Relaxed crystal structures

BaPt2As2 (P21/m), no spin, relaxed in r2SCAN:
{"group": "P2_1/m", "cell": {"a": 9.463, "b": 4.507, "c": 10.072, "beta": 89.32}, "sites": [["Ba", "2e", 0.1315, 0.25, 0.2538], ["Ba", "2e", 0.6338, 0.25, 0.2493], ["Pt", "2e", 0.4183, 0.25, 0.0276], ["Pt", "2e", 0.8951, 0.25, 0.0025], ["Pt", "2e", 0.1232, 0.25, 0.6098], ["Pt", "2e", 0.6233, 0.25, 0.6076], ["As", "2e", 0.3757, 0.25, 0.5038], ["As", "2e", 0.8737, 0.25, 0.5027], ["As", "2e", 0.1126, 0.25, 0.8657], ["As", "2e", 0.6513, 0.25, 0.8829]]}

KPt2As2 (P4/nmm), relaxed in r2SCAN:
{"group": "P4/nmm", "origin": 2, "cell": {"a": 4.54, "c": 9.809}, "sites": [["K", "2c", 0.25, 0.25, 0.2543], ["Pt", "2a", 0.75, 0.25, 0], ["Pt", "2c", 0.25, 0.25, 0.6103], ["As", "2b", 0.75, 0.25, 0.5], ["As", "2c", 0.25, 0.25, 0.8804]]}

KPt2As2 (P21/m), relaxed in r2SCAN:
{"group": "P2_1/m", "cell": {"a": 4.593, "b": 4.515, "c": 9.802, "beta": 90.58}, "sites": [["K", "2e", 0.2458, 0.25, 0.2459], ["Pt", "2e", 0.2459, 0.25, 0.8915], ["Pt", "2e", 0.7004, 0.25, 0.4949], ["As", "2e", 0.2148, 0.25, 0.6151], ["As", "2e", 0.7472, 0.25, -0.002]]}

KPt2As2 (I4/mmm), no spin, relaxed in r2SCAN:
{"group": "I4/mmm", "cell": {"a": 4.396, "c": 20.637}, "sites": [["K", "4e", 0, 0, 0.377], ["Pt", "4c", 0, 0.5, 0], ["Pt", "4e", 0, 0, 0.1928], ["As", "4e", 0, 0, 0.0695], ["As", "4d", 0, 0.5, 0.25]]}

NaPt2As2 (P21/m), relaxed in r2SCAN:
{"group": "P2_1/m", "cell": {"a": 4.619, "b": 4.479, "c": 9.292, "beta": 93.1}, "sites": [["Na", "2e", 0.2365, 0.25, 0.2456], ["Pt", "2e", 0.2337, 0.25, 0.8834], ["Pt", "2e", 0.6903, 0.25, 0.4912], ["As", "2e", 0.2066, 0.25, 0.6134], ["As", "2e", 0.7464, 0.25, -0.0063]]}

Li2PtAs2 (P-3m1), relaxed in r2SCAN:
{"group": "P-3m1", "cell": {"a": 4.036, "c": 5.918}, "sites": [["Pt", "1a", 0, 0, 0], ["As", "2d", "1/3", "2/3", 0.1939], ["Li", "2d", "1/3", "2/3", 0.652]]}

Li2TaAs2 (P-3m1), relaxed in r2SCAN:
{"group": "P-3m1", "cell": {"a": 3.803, "c": 6.809}, "sites": [["Ta", "1a", 0, 0, 0], ["As", "2d", "1/3", "2/3", 0.2223], ["Li", "2d", "1/3", "2/3", 0.6254]]}
